Relaxed structures: P42/mnm MnF2(100) on P42/mnm SnO2(100)

1 cell of MnF2(100) on 1 of SnO2(100), with [001] along [001]; the film is strained by −1.7% and −2.6% in the plane and +2.4% along its normal. The learned potential PET-MAD placed the film on the substrate, for up to three pairs of terminations. DFT then relaxed up to 6 Å on each side of the interface, with the rest of the substrate held and the rest of the film rigid, and the same atoms of each slab alone.

The interface (16 F, 8 Mn, 16 O and 8 Sn atoms), relaxed in r2SCAN+rVV10:
48
Lattice="3.2048 0 0 0 4.7519 0 0 0 51.84" pbc="T T F"
O 3.204 1.725 6.764
Sn 1.601 2.321 7.798
O 0 3.425 8.658
O 1.601 0.973 9.315
Sn 3.203 0.005 10.2
O 1.601 3.822 11.108
O 0 1.451 11.659
Sn 1.602 2.376 12.572
O 0 3.3 13.496
O 1.602 0.923 14.024
Sn 0 0 14.948
O 1.602 3.828 15.872
O 0 1.452 16.401
Sn 1.602 2.376 17.324
O 0 3.3 18.247
O 1.602 0.923 18.776
Sn 0 0 19.7
O 1.602 3.833 20.614
O 3.204 1.452 21.141
Sn 1.602 2.381 22.05
O 3.204 3.317 22.955
O 1.602 0.977 23.526
Sn 0 4.745 24.408
O 1.602 3.938 25.371
F 0 1.493 25.869
Mn 1.603 2.567 26.851
F 0 3.437 27.883
F 1.603 1.098 28.326
Mn 0 0.178 29.328
F 1.603 3.985 30.315
F 0 1.608 30.84
Mn 1.603 2.559 31.827
F 0 3.49 32.797
F 1.603 1.115 33.331
Mn 0 0.183 34.302
F 1.603 4.003 35.272
F 0 1.627 35.806
Mn 1.603 2.559 36.777
F 0 3.49 37.747
F 1.603 1.115 38.281
Mn 0 0.183 39.252
F 1.603 4.003 40.222
F 0 1.627 40.756
Mn 1.603 2.559 41.727
F 0 3.49 42.697
F 1.603 1.115 43.231
Mn 0 0.183 44.201
F 1.603 4.003 45.172

The strained slab of P42/mnm MnF2(100) alone (16 F and 8 Mn atoms), relaxed in r2SCAN+rVV10:
24
Lattice="3.2048 0 0 0 4.7519 0 0 0 33.6" pbc="T T F"
F 3.203 1.743 7.14
Mn 1.601 2.474 8.084
F 3.204 3.537 9.021
F 1.601 1.135 9.65
Mn 3.204 0.151 10.593
F 1.601 3.956 11.567
F 0 1.579 12.112
Mn 1.603 2.545 13.088
F 0 3.477 14.058
F 1.603 1.101 14.592
Mn 0 0.169 15.562
F 1.603 3.989 16.533
F 0 1.613 17.067
Mn 1.603 2.545 18.038
F 0 3.477 19.008
F 1.603 1.101 19.542
Mn 0 0.169 20.512
F 1.603 3.989 21.483
F 0 1.613 22.017
Mn 1.603 2.545 22.987
F 0 3.477 23.958
F 1.603 1.101 24.492
Mn 0 0.169 25.462
F 1.603 3.989 26.433
